Relaxed point defects in La15Pt44B16 (I4mm)

Each is one defect in a periodic cell, named by the atoms that it adds and removes. Nearby atoms may have rearranged, and its site needn't be the most stable one. Unless it was free, the lattice is the bulk crystal's, which may come from another functional.

One interstitial C atom (B64CLa60Pt176), relaxed in r2SCAN with the lattice free:
301
Lattice="-8.0648 8.0648 0.0003 -16.1303 8.0642 0.0005 -2.018 2.0179 77.29" pbc="T T T"
La -1.988 1.988 0.009
La -10.053 6.075 0.009
La -6.075 6.075 0.009
La -14.14 10.052 0.01
C -8.064 8.064 0.149
B -8.064 8.064 1.61
B -4.032 4.032 1.717
B -12.096 8.064 1.777
B -16.129 12.096 1.777
Pt -6.036 4.032 2.598
Pt -12.096 10.093 2.598
Pt -18.158 12.096 2.599
Pt -20.162 14.1 2.599
Pt -8.064 6.016 2.683
Pt -14.082 8.064 2.684
Pt -10.111 8.064 2.684
Pt -16.129 10.111 2.684
B -2.01 2.01 3.717
B -10.076 6.052 3.717
B -6.053 6.053 3.717
B -14.117 10.075 3.717
La -4.032 4.032 5.259
La -12.097 8.064 5.314
La -8.064 8.064 5.26
La -16.129 12.096 5.315
Pt -2.017 2.017 5.828
Pt -10.082 6.046 5.829
Pt -6.047 6.047 5.829
Pt -14.112 10.081 5.829
Pt -6.045 4.032 7.907
Pt -8.064 6.048 7.909
Pt -14.113 8.064 7.909
Pt -10.08 8.064 7.909
Pt -16.129 10.08 7.909
Pt -12.097 10.083 7.907
Pt -18.148 12.096 7.907
Pt -20.162 14.11 7.907
B -2.019 2.019 8.848
B -10.084 6.045 8.848
B -6.045 6.045 8.848
B -14.11 10.083 8.848
La -4.032 4.032 10.414
La -12.097 8.064 10.403
La -8.064 8.064 10.405
La -16.129 12.096 10.403
Pt -2.015 2.015 10.972
Pt -10.08 6.049 10.972
Pt -6.049 6.049 10.973
Pt -14.114 10.08 10.973
Pt -6.048 4.032 13.045
Pt -8.064 6.048 13.045
Pt -14.114 8.064 13.045
Pt -10.08 8.064 13.045
Pt -16.13 10.08 13.045
Pt -12.097 10.081 13.045
Pt -18.146 12.096 13.045
Pt -20.162 14.112 13.045
B -2.016 2.016 14
B -10.081 6.048 14.001
B -6.048 6.048 14
B -14.113 10.08 14.001
La -4.032 4.032 15.546
La -12.097 8.064 15.544
La -8.065 8.065 15.543
La -16.13 12.097 15.544
Pt -2.016 2.016 16.128
Pt -10.081 6.048 16.128
Pt -6.048 6.048 16.128
Pt -14.113 10.081 16.128
Pt -6.049 4.032 18.198
Pt -8.065 6.048 18.198
Pt -14.113 8.064 18.198
Pt -10.081 8.064 18.198
Pt -16.13 10.081 18.198
Pt -12.097 10.08 18.198
Pt -18.146 12.097 18.198
Pt -20.162 14.113 18.199
B -2.016 2.016 19.15
B -10.081 6.048 19.15
B -6.048 6.048 19.15
B -14.113 10.08 19.15
La -4.032 4.032 20.694
La -12.097 8.064 20.694
La -8.065 8.065 20.694
La -16.13 12.097 20.694
Pt -2.016 2.016 21.277
Pt -10.081 6.048 21.277
Pt -6.048 6.049 21.277
Pt -14.114 10.081 21.277
Pt -6.049 4.032 23.348
Pt -8.065 6.048 23.348
Pt -14.114 8.064 23.348
Pt -10.081 8.065 23.348
Pt -16.13 10.081 23.348
Pt -12.097 10.081 23.348
Pt -18.146 12.097 23.348
Pt -20.162 14.113 23.348
B -2.016 2.016 24.299
B -10.081 6.049 24.299
B -6.049 6.049 24.299
B -14.114 10.08 24.299
La -4.032 4.033 25.84
La -12.097 8.065 25.841
La -8.065 8.065 25.841
La -16.13 12.097 25.841
Pt -2.016 2.016 26.426
Pt -10.081 6.048 26.426
Pt -6.049 6.049 26.426
Pt -14.114 10.081 26.426
Pt -6.049 4.032 28.496
Pt -8.065 6.049 28.496
Pt -14.114 8.064 28.496
Pt -10.081 8.065 28.496
Pt -16.13 10.081 28.496
Pt -12.097 10.081 28.497
Pt -18.146 12.097 28.497
Pt -20.162 14.113 28.497
B -2.016 2.016 29.447
B -10.081 6.049 29.448
B -6.049 6.049 29.447
B -14.114 10.081 29.448
La -4.033 4.033 30.989
La -12.098 8.065 30.99
La -8.065 8.065 30.99
La -16.13 12.097 30.991
Pt -2.016 2.017 31.575
Pt -10.082 6.049 31.575
Pt -6.049 6.049 31.575
Pt -14.114 10.081 31.575
Pt -6.049 4.033 33.646
Pt -8.065 6.049 33.646
Pt -14.114 8.065 33.646
Pt -10.081 8.065 33.646
Pt -16.13 10.081 33.646
Pt -12.098 10.081 33.646
Pt -18.146 12.097 33.646
Pt -20.163 14.113 33.646
B -2.016 2.017 34.597
B -10.081 6.049 34.597
B -6.049 6.049 34.597
B -14.114 10.081 34.597
La -4.033 4.033 36.139
La -12.098 8.065 36.138
La -8.065 8.065 36.139
La -16.13 12.097 36.138
Pt -2.017 2.017 36.724
Pt -10.082 6.049 36.724
Pt -6.049 6.049 36.724
Pt -14.114 10.081 36.724
Pt -6.049 4.033 38.795
Pt -8.065 6.049 38.795
Pt -14.114 8.065 38.795
Pt -10.081 8.065 38.795
Pt -16.13 10.081 38.795
Pt -12.098 10.081 38.795
Pt -18.147 12.097 38.795
Pt -20.163 14.113 38.795
B -2.016 2.017 39.745
B -10.082 6.049 39.746
B -6.049 6.049 39.746
B -14.114 10.081 39.746
La -4.033 4.033 41.287
La -12.098 8.065 41.288
La -8.065 8.065 41.287
La -16.13 12.097 41.288
Pt -2.017 2.017 41.873
Pt -10.082 6.049 41.873
Pt -6.049 6.049 41.873
Pt -14.114 10.081 41.873
Pt -6.049 4.033 43.943
Pt -8.065 6.049 43.944
Pt -14.114 8.065 43.944
Pt -10.082 8.065 43.944
Pt -16.13 10.081 43.944
Pt -12.098 10.081 43.944
Pt -18.147 12.097 43.944
Pt -20.163 14.113 43.944
B -2.017 2.017 44.894
B -10.082 6.049 44.894
B -6.049 6.049 44.894
B -14.114 10.081 44.894
La -4.033 4.033 46.436
La -12.098 8.065 46.437
La -8.065 8.065 46.437
La -16.131 12.097 46.437
Pt -2.017 2.017 47.022
Pt -10.082 6.049 47.022
Pt -6.049 6.049 47.022
Pt -14.114 10.081 47.022
Pt -6.049 4.033 49.092
Pt -8.065 6.049 49.092
Pt -14.114 8.065 49.093
Pt -10.082 8.065 49.092
Pt -16.13 10.081 49.093
Pt -12.098 10.082 49.093
Pt -18.147 12.097 49.093
Pt -20.163 14.114 49.093
B -2.017 2.017 50.043
B -10.082 6.049 50.044
B -6.049 6.049 50.044
B -14.114 10.081 50.044
La -4.033 4.033 51.585
La -12.098 8.065 51.586
La -8.065 8.065 51.586
La -16.131 12.098 51.586
Pt -2.017 2.017 52.171
Pt -10.082 6.049 52.172
Pt -6.049 6.049 52.172
Pt -14.114 10.081 52.172
Pt -6.049 4.033 54.242
Pt -8.066 6.049 54.242
Pt -14.114 8.065 54.242
Pt -10.082 8.065 54.242
Pt -16.131 10.081 54.242
Pt -12.098 10.082 54.242
Pt -18.147 12.097 54.242
Pt -20.163 14.114 54.242
B -2.017 2.017 55.192
B -10.082 6.049 55.192
B -6.049 6.049 55.192
B -14.114 10.081 55.192
La -4.033 4.033 56.736
La -12.098 8.065 56.736
La -8.065 8.066 56.736
La -16.131 12.098 56.736
Pt -2.017 2.017 57.319
Pt -10.082 6.049 57.319
Pt -6.049 6.049 57.319
Pt -14.114 10.082 57.319
Pt -6.049 4.033 59.39
Pt -8.066 6.049 59.39
Pt -14.115 8.065 59.39
Pt -10.081 8.065 59.391
Pt -16.131 10.081 59.391
Pt -12.098 10.082 59.391
Pt -18.147 12.097 59.391
Pt -20.163 14.114 59.39
B -2.017 2.017 60.341
B -10.082 6.049 60.34
B -6.049 6.049 60.341
B -14.114 10.081 60.34
La -4.033 4.034 61.884
La -12.099 8.065 61.883
La -8.065 8.065 61.884
La -16.13 12.098 61.884
Pt -2.017 2.017 62.47
Pt -10.082 6.049 62.469
Pt -6.049 6.049 62.469
Pt -14.115 10.082 62.469
Pt -6.049 4.033 64.541
Pt -8.066 6.049 64.541
Pt -14.114 8.065 64.541
Pt -10.082 8.065 64.541
Pt -16.13 10.081 64.542
Pt -12.098 10.082 64.542
Pt -18.147 12.098 64.542
Pt -20.163 14.114 64.541
B -2.017 2.017 65.492
B -10.082 6.049 65.494
B -6.049 6.049 65.492
B -14.114 10.081 65.494
La -4.033 4.033 67.037
La -12.099 8.065 67.036
La -8.065 8.065 67.037
La -16.13 12.098 67.036
Pt -2.017 2.017 67.618
Pt -10.082 6.049 67.622
Pt -6.049 6.049 67.617
Pt -14.114 10.081 67.622
Pt -6.05 4.031 69.685
Pt -8.068 6.049 69.685
Pt -14.114 8.067 69.685
Pt -10.082 8.068 69.694
Pt -16.133 10.081 69.694
Pt -12.095 10.082 69.693
Pt -18.147 12.095 69.694
Pt -20.161 14.114 69.686
B -6.049 6.049 70.648
B -2.017 2.017 70.662
B -10.082 6.049 70.655
B -14.114 10.081 70.655
La -4.039 4.04 72.168
La -12.105 8.059 72.17
La -8.06 8.06 72.168
La -16.125 12.104 72.17
Pt -2.017 2.018 72.802
Pt -10.082 6.049 72.792
Pt -6.05 6.05 72.796
Pt -14.115 10.082 72.792
Pt -6.049 4.052 74.903
Pt -8.047 6.049 74.904
Pt -14.115 8.046 74.904
Pt -10.082 8.086 74.857
Pt -16.151 10.081 74.857
Pt -12.078 10.082 74.858
Pt -18.147 12.077 74.858
Pt -20.182 14.114 74.904
B -10.082 6.049 75.525
B -14.115 10.082 75.525
B -6.049 6.049 75.753
B -2.016 2.017 75.952
